Relaxed structures: F-43m ZnSe(110) on Pm-3m CsPbCl3(110)

2 cells of ZnSe(110) on 1 of CsPbCl3(110), with [001] along [001]; the film is strained by −0.4% and −0.4% in the plane and +0.3% along its normal. The learned potential PET-MAD placed the film on the substrate, for up to three pairs of terminations. DFT then relaxed up to 6 Å on each side of the interface, with the rest of the substrate held and the rest of the film rigid, and the same atoms of each slab alone.

The interface (15 Cl, 5 Cs, 5 Pb, 20 Se and 20 Zn atoms), relaxed in r2SCAN+rVV10:
65
Lattice="5.6251 0 0 0 7.9551 0 0 0 51.84" pbc="T T F"
Cl 2.805 6.743 6.797
Pb 2.804 4.307 7.89
Cl 5.623 4.157 8.323
Cs 5.62 0.031 8.397
Cl 2.805 1.853 9.809
Cl 2.815 5.548 10.274
Cl 0 0 11.952
Pb 2.813 0 11.952
Cs 0 3.978 11.952
Cl 2.813 1.989 13.941
Cl 2.813 5.966 13.941
Cs 0 0 15.929
Cl 0 3.978 15.929
Pb 2.813 3.978 15.929
Cl 2.813 1.989 17.918
Cl 2.813 5.966 17.918
Cl 0 0 19.907
Pb 2.813 0 19.907
Cs 0 3.978 19.907
Cl 2.737 5.687 21.767
Cl 2.871 1.94 22.027
Cs 0.225 0.017 23.331
Cl 5.588 4.021 23.325
Pb 2.614 4.192 24.069
Cl 3.248 6.763 25.136
Se 0.496 0.842 26.771
Se 0.524 4.813 26.77
Zn 4.738 6.801 27.012
Zn 5.017 2.827 27.387
Zn 1.797 0.8 28.823
Zn 1.784 4.866 28.844
Se 3.184 2.837 28.901
Se 3.243 6.804 28.913
Se 0.422 0.849 30.867
Zn 4.619 2.828 30.896
Se 0.411 4.815 30.876
Zn 4.64 6.817 30.905
Zn 1.808 0.839 32.881
Se 3.223 2.828 32.881
Zn 1.808 4.817 32.881
Se 3.223 6.806 32.881
Se 0.41 0.839 34.883
Zn 4.621 2.828 34.883
Se 0.41 4.817 34.883
Zn 4.621 6.806 34.883
Zn 1.808 0.839 36.885
Se 3.223 2.828 36.885
Zn 1.808 4.817 36.885
Se 3.223 6.806 36.885
Se 0.41 0.839 38.887
Zn 4.621 2.828 38.887
Se 0.41 4.817 38.887
Zn 4.621 6.806 38.887
Zn 1.821 0.845 40.861
Se 3.239 2.833 40.905
Zn 1.821 4.823 40.861
Se 3.239 6.811 40.905
Se 0.403 0.848 42.861
Se 0.403 4.826 42.861
Zn 4.607 2.838 42.967
Zn 4.607 6.815 42.967
Zn 2.221 0.849 44.407
Zn 2.221 4.826 44.407
Se 3.347 2.837 45.043
Se 3.347 6.815 45.043

The strained slab of F-43m ZnSe(110) alone (20 Se and 20 Zn atoms), relaxed in r2SCAN+rVV10:
40
Lattice="5.6251 0 0 0 7.9551 0 0 0 32" pbc="T T F"
Se 0.534 0.849 6.84
Se 0.534 4.827 6.84
Zn 5.033 2.838 7.476
Zn 5.033 6.816 7.476
Zn 1.795 0.849 8.916
Zn 1.795 4.827 8.916
Se 3.216 2.837 9.023
Se 3.216 6.815 9.023
Se 0.427 0.845 10.98
Zn 4.634 2.834 11.021
Se 0.427 4.822 10.98
Zn 4.634 6.812 11.021
Zn 1.808 0.839 12.997
Se 3.223 2.828 12.997
Zn 1.808 4.817 12.997
Se 3.223 6.806 12.997
Se 0.41 0.839 14.999
Zn 4.621 2.828 14.999
Se 0.41 4.817 14.999
Zn 4.621 6.806 14.999
Zn 1.808 0.839 17.001
Se 3.223 2.828 17.001
Zn 1.808 4.817 17.001
Se 3.223 6.806 17.001
Se 0.41 0.839 19.003
Zn 4.621 2.828 19.003
Se 0.41 4.817 19.003
Zn 4.621 6.806 19.003
Zn 1.821 0.845 20.978
Se 3.239 2.833 21.021
Zn 1.821 4.823 20.978
Se 3.239 6.811 21.021
Se 0.403 0.848 22.977
Se 0.403 4.826 22.977
Zn 4.607 2.838 23.084
Zn 4.607 6.815 23.084
Zn 2.221 0.849 24.524
Zn 2.221 4.826 24.524
Se 3.347 2.837 25.16
Se 3.347 6.815 25.16
